Relaxed structures from a DFT study of a free-standing 0.57 nm thick (110) film of CuAl2 (I4/mcm); 5 atomic layers, both faces Al-terminated and cut 1.35 Å above the next Al layer, with 4.9 N atoms/nm² adsorbed in an ordered layer on the top face

They can include metastable forms, forms that only their symmetry keeps from distorting, and reference structures, such as a clean host or a free molecule. Many lattices were held, and may come from another functional.

A film (6 Al, 2 Cu and 1 N atoms), relaxed in PBEsol:
9
Lattice="4.7938 0 0 2.3969 4.2391 0 0 0 19.2" pbc="T T F"
Al 2.609 0.687 7.48
Al 2.465 3.414 7.531
Al 4.827 2.13 8.697
Cu 1.299 0.076 9.568
Cu 6.084 4.222 9.683
Al 2.489 2.089 10.445
N 6.401 3.305 11.583
Al 4.592 3.27 11.802
Al 4.924 0.649 11.87

A film (6 Al, 2 Cu and 1 N atoms), relaxed in PBEsol:
9
Lattice="4.7938 0 0 2.3969 4.2391 0 0 0 19.2" pbc="T T F"
Al 2.318 0.91 7.549
Al 2.174 3.639 7.5
Al 4.745 2.199 8.716
Cu 1.083 0.017 9.588
Cu 3.488 0.108 9.702
Al 2.289 2.243 10.464
N 3.173 1.028 11.599
Al 4.98 1.066 11.83
Al 4.648 3.687 11.891

A film (6 Al, 2 Cu and 1 N atoms), relaxed in PBEsol:
9
Lattice="4.7938 0 0 2.3969 4.2391 0 0 0 19.2" pbc="T T F"
Al 2.303 0.84 7.578
Al 2.449 3.567 7.631
Al 4.88 2.287 8.799
Cu 3.614 0.234 9.665
Cu 1.225 0.138 9.778
Al 2.422 2.244 10.547
N 3.306 3.464 11.677
Al 5.114 3.434 11.905
Al 4.784 0.809 11.965

A film (6 Al, 2 Cu and 1 N atoms), relaxed in PBEsol:
9
Lattice="4.7938 0 0 2.3969 4.2391 0 0 0 19.2" pbc="T T F"
Al 2.192 0.93 7.641
Al 2.192 3.648 7.641
Al 4.701 2.289 8.798
Cu 1.072 0.04 9.754
Cu 3.468 0.298 9.754
Al 2.286 2.289 10.697
Al 4.793 0.775 11.934
Al 4.793 3.803 11.934
N 5.806 2.289 12.041

A film (6 Al, 2 Cu and 1 N atoms), relaxed in r2SCAN:
9
Lattice="4.7938 0 0 2.3969 4.2391 0 0 0 19.2" pbc="T T F"
Al 2.184 0.933 7.678
Al 2.184 3.645 7.678
Al 4.68 2.289 8.728
Cu 1.078 0.019 9.775
Cu 3.475 0.319 9.775
Al 2.225 2.289 10.629
Al 4.839 0.752 11.962
N 5.797 2.289 12.007
Al 4.839 3.826 11.962

A film (6 Al, 2 Cu and 1 N atoms), relaxed in r2SCAN:
9
Lattice="4.7938 0 0 2.3969 4.2391 0 0 0 19.2" pbc="T T F"
Al 2.308 0.71 7.715
Al 2.46 3.445 7.655
Al 4.67 1.969 8.81
Cu 5.943 4.035 9.734
Cu 3.536 4.07 9.858
Al 2.304 1.983 10.5
N 1.427 0.835 11.691
Al 4.441 0.983 11.974
Al 4.807 3.581 12.105
